Relaxed surfaces of BaPdO2 (Pnma)

Miller indices refer to the conventional cell with roughly a = 5.6 Å, b = 5.7 Å, c = 8.8 Å. A slab's termination, or an adsorbate's site, needn't be the most stable one. Unless it was free, the lattice is the bulk crystal's, which may come from another functional.

A (111) slab (12 Ba, 24 O and 12 Pd atoms), relaxed in r2SCAN:
48
Lattice="8.2808 0 0 3.9061 9.7072 0 0 0 27.0161" pbc="T T F"
O 0.723 0.124 8.18
Pd 7.143 0.574 8.419
O 5.15 1.039 8.717
Ba 2.638 1.572 8.853
O 1.772 4.261 9.24
Pd 3.741 4.802 9.406
O 5.614 5.435 9.497
Ba 8.097 6.15 9.663
Ba 4.598 7.998 9.905
O 7.053 8.76 10.003
Pd 8.998 9.312 10.142
O 7.016 0.204 10.346
Ba 6.201 2.905 10.373
O 3.647 3.464 10.85
Pd 1.716 3.918 11.236
O 8.07 4.45 11.618
O 8.964 7.877 11.624
Pd 7.049 8.448 12.017
O 5.094 8.932 12.396
Ba 10.83 9.491 12.928
O 6.087 2.49 12.983
Pd 8.035 3.079 13.141
O 1.715 3.632 13.273
Ba 4.228 4.441 13.392
Ba 8.896 6.171 13.624
O 3.129 6.98 13.743
Pd 5.089 7.534 13.875
O 7.037 8.123 14.033
Ba 2.294 1.122 14.088
O 8.031 1.681 14.62
Pd 6.075 2.164 14.999
O 4.16 2.735 15.392
O 5.054 6.163 15.398
Pd 3.128 6.695 15.78
O 9.477 7.148 16.166
Ba 6.923 7.708 16.643
O 2.202 0.701 16.671
Pd 4.126 1.301 16.874
O 6.071 1.853 17.013
Ba 8.526 2.614 17.111
Ba 5.027 4.463 17.353
O 7.511 5.177 17.52
Pd 9.384 5.811 17.61
O 3.071 6.352 17.776
Ba 10.487 9.041 18.163
O 7.974 9.574 18.299
Pd 2.075 0.331 18.597
O 8.495 0.782 18.836

A (011) slab (12 Ba, 24 O and 12 Pd atoms), relaxed in r2SCAN:
48
Lattice="5.6873 0 0 0 10.6475 0 0 0 29.1825" pbc="T T F"
Ba 1.801 5.058 8.097
Ba 1.043 10.382 8.097
O 1.911 2.196 8.184
O 0.932 7.52 8.184
O 4.796 1.138 8.927
O 3.735 6.462 8.927
Pd 3.343 2.409 9.606
Pd 0.493 2.476 9.607
Pd 5.188 7.733 9.606
Pd 2.351 7.799 9.607
O 1.946 3.759 10.327
O 0.898 9.082 10.327
O 4.766 2.703 11.066
O 3.765 8.027 11.066
Ba 3.918 5.249 11.386
Ba 4.613 10.573 11.386
Ba 1.037 3.029 12.838
Ba 1.807 8.353 12.838
O 0.857 0.246 13.154
O 1.986 5.57 13.154
O 4.837 4.578 13.858
O 3.694 9.902 13.858
Pd 2.29 0.542 14.576
Pd 5.134 0.499 14.607
Pd 3.397 5.823 14.607
Pd 0.553 5.865 14.576
O 0.851 1.786 15.324
O 1.993 7.11 15.324
O 3.701 0.795 16.029
O 4.83 6.118 16.029
Ba 4.65 3.335 16.344
Ba 3.88 8.659 16.344
Ba 1.769 1.115 17.797
Ba 1.074 6.439 17.797
O 0.922 3.661 18.116
O 1.922 8.985 18.116
O 3.741 2.606 18.856
O 4.79 7.929 18.856
Pd 5.195 3.889 19.575
Pd 2.344 3.955 19.577
Pd 3.336 9.212 19.575
Pd 0.499 9.279 19.577
O 0.891 5.226 20.256
O 1.953 10.55 20.256
O 3.776 4.168 20.998
O 4.755 9.492 20.998
Ba 3.886 1.306 21.085
Ba 4.645 6.63 21.085

A (110) slab (12 Ba, 24 O and 12 Pd atoms), relaxed in r2SCAN:
48
Lattice="8.2808 0 0 0 8.7831 0 0 0 27.6302" pbc="T T F"
O 7.081 2.381 7.999
Pd 5.22 1.913 8.064
O 3.224 1.445 8.17
Ba 0.784 0.961 8.339
Ba 4.164 7.819 8.958
O 1.676 7.214 9.116
Pd 8.093 6.623 9.319
O 6.128 6.063 9.434
O 5.074 1.492 9.979
Pd 3.179 2.192 10.068
O 1.232 2.806 10.176
Ba 6.938 3.576 10.24
Ba 2.296 5.273 10.992
O 8.04 6.073 11.21
Pd 6.088 6.631 11.373
O 4.146 7.223 11.47
O 3.147 2.847 12.017
Pd 1.203 2.23 12.125
O 7.525 1.687 12.251
Ba 5.014 0.915 12.534
Ba 0.331 8.007 13.075
O 6.075 7.268 13.323
Pd 4.119 6.683 13.439
O 2.179 6.053 13.533
O 1.18 1.662 14.097
Pd 7.521 2.291 14.191
O 5.565 2.876 14.307
Ba 3.028 3.616 14.555
Ba 6.626 5.306 15.097
O 4.115 6.078 15.379
Pd 2.156 6.621 15.506
O 0.212 7.239 15.613
O 7.493 2.832 16.16
Pd 5.552 2.239 16.257
O 3.6 1.681 16.42
Ba 1.064 0.881 16.638
Ba 4.702 7.968 17.39
O 2.127 7.197 17.454
Pd 0.18 6.583 17.562
O 6.566 5.883 17.651
O 5.512 1.671 18.196
Pd 3.547 2.231 18.311
O 1.683 2.822 18.514
Ba 7.476 3.428 18.673
Ba 2.575 5.353 19.291
O 0.135 5.836 19.461
Pd 6.42 6.305 19.566
O 4.559 6.772 19.631

A (112) slab (16 Ba, 32 O and 16 Pd atoms), relaxed in r2SCAN:
64
Lattice="8.2808 0 0 -0.4687 12.0621 0 0 0 27.5753" pbc="T T F"
O 1.787 2.801 8.041
Pd 3.752 3.112 8.164
O 5.713 3.536 8.403
Ba 6.137 1.068 8.617
O 4.665 8.077 8.608
Ba -0.137 4.258 8.88
Pd 2.802 8.423 8.97
O 3.738 1.575 9.367
O 0.807 8.769 9.388
Pd 1.743 1.714 9.743
Ba 4.616 5.784 9.687
Ba 6.588 9.127 9.828
O 7.072 6.521 10.066
O 8.033 1.951 10.16
Pd 0.75 6.994 10.355
O 2.676 7.495 10.699
O 5.615 11.698 10.784
Pd 8.028 0.164 11.164
O 0.699 5.198 11.36
O 1.688 0.669 11.529
Ba 1.801 10.076 11.527
Pd 7.054 5.593 11.875
Ba 4.195 1.366 11.97
O 7.554 10.444 12.145
O 5.088 5.921 12.349
Pd 5.608 10.755 12.618
Ba 0.609 2.937 12.699
Ba 2.564 6.304 13.037
O 3.112 3.652 13.125
O 3.678 11.126 13.181
Pd 5.082 4.15 13.364
O 7.026 4.657 13.682
O 1.724 8.863 13.893
Pd 3.668 9.37 14.212
O 5.071 2.394 14.394
O 5.638 9.868 14.45
Ba 6.185 7.215 14.538
Ba -0.141 10.583 14.876
Pd 3.141 2.765 14.958
O 3.661 7.598 15.227
O 1.196 3.076 15.431
Ba 5.023 0.091 15.605
Pd 1.696 7.927 15.7
O 7.53 0.788 16.046
Ba 6.948 3.444 16.048
O -0.23 8.322 16.216
Pd 1.19 1.294 16.411
O 3.134 1.822 16.791
O 6.074 6.024 16.877
Pd 7.999 6.526 17.221
O 0.716 11.568 17.415
O 1.677 6.999 17.509
Ba 2.161 4.392 17.747
Pd 7.007 11.805 17.832
Ba 4.133 7.735 17.888
O 7.942 4.751 18.187
O 5.011 11.945 18.208
Pd 5.947 5.097 18.605
Ba 0.605 9.262 18.696
Ba 3.081 0.389 18.959
O 4.085 5.442 18.967
O 3.037 9.984 19.172
Pd 4.997 10.407 19.412
O 6.962 10.719 19.534
